Relaxed structures: Fm-3m ZrO2(111) on C2/m HgCdO2(100)

2 cells of ZrO2(111) on 1 of HgCdO2(100), with [10-1] along [010]; the film is strained by +3.9% and −3.6% in the plane and +0.2% along its normal. The learned potential PET-MAD placed the film on the substrate, for up to three pairs of terminations. DFT then relaxed up to 6 Å on each side of the interface, with the rest of the substrate held and the rest of the film rigid, and the same atoms of each slab alone.

The interface (8 Cd, 8 Hg, 44 O and 14 Zr atoms), relaxed in r2SCAN+rVV10:
74
Lattice="3.4633 0 0 0 6.4658 0 0 0 56" pbc="T T F"
O 1.732 3.6 6.775
Hg 1.733 5.488 7.299
Cd 3.463 2.368 7.407
O 1.731 0.922 7.85
O 0.001 2.713 9.652
Cd 1.731 1.331 10.186
Hg 0 4.574 10.264
O 3.462 6.443 10.857
O 1.732 1.889 12.427
Cd 0 0.526 13.112
Hg 1.732 3.759 13.112
O 1.732 5.628 13.798
O 0 1.137 15.341
Hg 0 3.007 16.026
Cd 1.732 6.24 16.026
O 0 4.877 16.712
O 1.732 0.385 18.254
Hg 1.732 2.255 18.94
Cd 0 5.488 18.94
O 1.732 4.125 19.626
O 0 6.099 21.168
Hg 0 1.503 21.854
Cd 1.732 4.736 21.854
O 0 3.373 22.54
O 1.728 5.335 24.072
Cd 3.459 3.967 24.74
Hg 1.727 0.714 24.774
O 1.727 2.577 25.445
O 3.455 4.593 26.933
Cd 1.723 3.221 27.6
Hg 3.454 6.46 27.624
O 3.452 1.829 28.454
O 1.719 3.413 29.836
O 3.45 5.951 30.025
Zr 3.45 2.105 30.603
Zr 1.718 5.206 30.835
O 1.718 1.114 31.209
O 3.45 3.932 31.692
O 1.718 5.446 32.898
O 3.45 1.807 33.024
Zr 1.718 0.977 33.719
Zr 3.45 4.265 33.759
O 1.718 3.192 34.39
O 3.45 6.234 34.546
O 1.718 1.028 35.937
O 3.449 4.261 35.937
Zr 1.718 3.166 36.675
Zr 3.45 6.399 36.675
O 3.45 2.074 37.412
O 1.718 5.307 37.412
O 1.718 3.183 38.876
O 3.449 6.416 38.876
Zr 3.45 2.088 39.614
Zr 1.718 5.321 39.614
O 1.718 0.996 40.351
O 3.45 4.229 40.351
O 3.449 2.105 41.815
O 1.718 5.338 41.815
Zr 1.718 1.01 42.553
Zr 3.45 4.243 42.553
O 1.718 3.152 43.29
O 3.45 6.385 43.29
O 1.719 1.09 44.75
O 3.45 4.323 44.75
Zr 3.453 0.027 45.485
Zr 1.721 3.26 45.485
O 3.451 2.167 46.225
O 1.719 5.4 46.225
O 3.453 0.127 47.647
O 1.721 3.36 47.647
Zr 3.451 2.105 48.382
Zr 1.719 5.338 48.382
O 1.722 1.306 49.229
O 3.454 4.539 49.229

The strained slab of Fm-3m ZrO2(111) alone (28 O and 14 Zr atoms), relaxed in r2SCAN+rVV10:
42
Lattice="3.4633 0 0 0 6.4658 0 0 0 33.6" pbc="T T F"
O 1.715 3.068 7.194
O 3.446 5.922 7.18
Zr 1.715 5.149 7.959
Zr 3.446 2.087 8.083
O 1.714 0.91 8.639
O 3.446 3.958 8.882
O 1.714 5.329 10.115
O 3.446 1.882 10.23
Zr 1.714 0.87 10.879
Zr 3.446 4.205 10.977
O 1.714 3.14 11.628
O 3.446 6.241 11.706
O 1.714 1.008 13.139
O 3.445 4.242 13.139
Zr 1.714 3.147 13.877
Zr 3.446 6.379 13.877
O 3.446 2.055 14.614
O 1.714 5.288 14.614
O 1.714 3.164 16.078
O 3.445 6.397 16.078
Zr 3.446 2.069 16.816
Zr 1.714 5.302 16.816
O 1.714 0.977 17.553
O 3.446 4.21 17.553
O 3.445 2.086 19.017
O 1.714 5.319 19.017
Zr 1.714 0.991 19.755
Zr 3.446 4.224 19.755
O 1.714 3.132 20.492
O 3.446 6.365 20.492
O 1.714 1.071 21.952
O 3.446 4.304 21.952
Zr 3.449 0.008 22.686
Zr 1.717 3.241 22.686
O 3.447 2.148 23.427
O 1.715 5.381 23.427
O 3.449 0.108 24.848
O 1.717 3.341 24.848
Zr 3.447 2.086 25.584
Zr 1.715 5.319 25.584
O 1.718 1.287 26.431
O 3.45 4.52 26.431
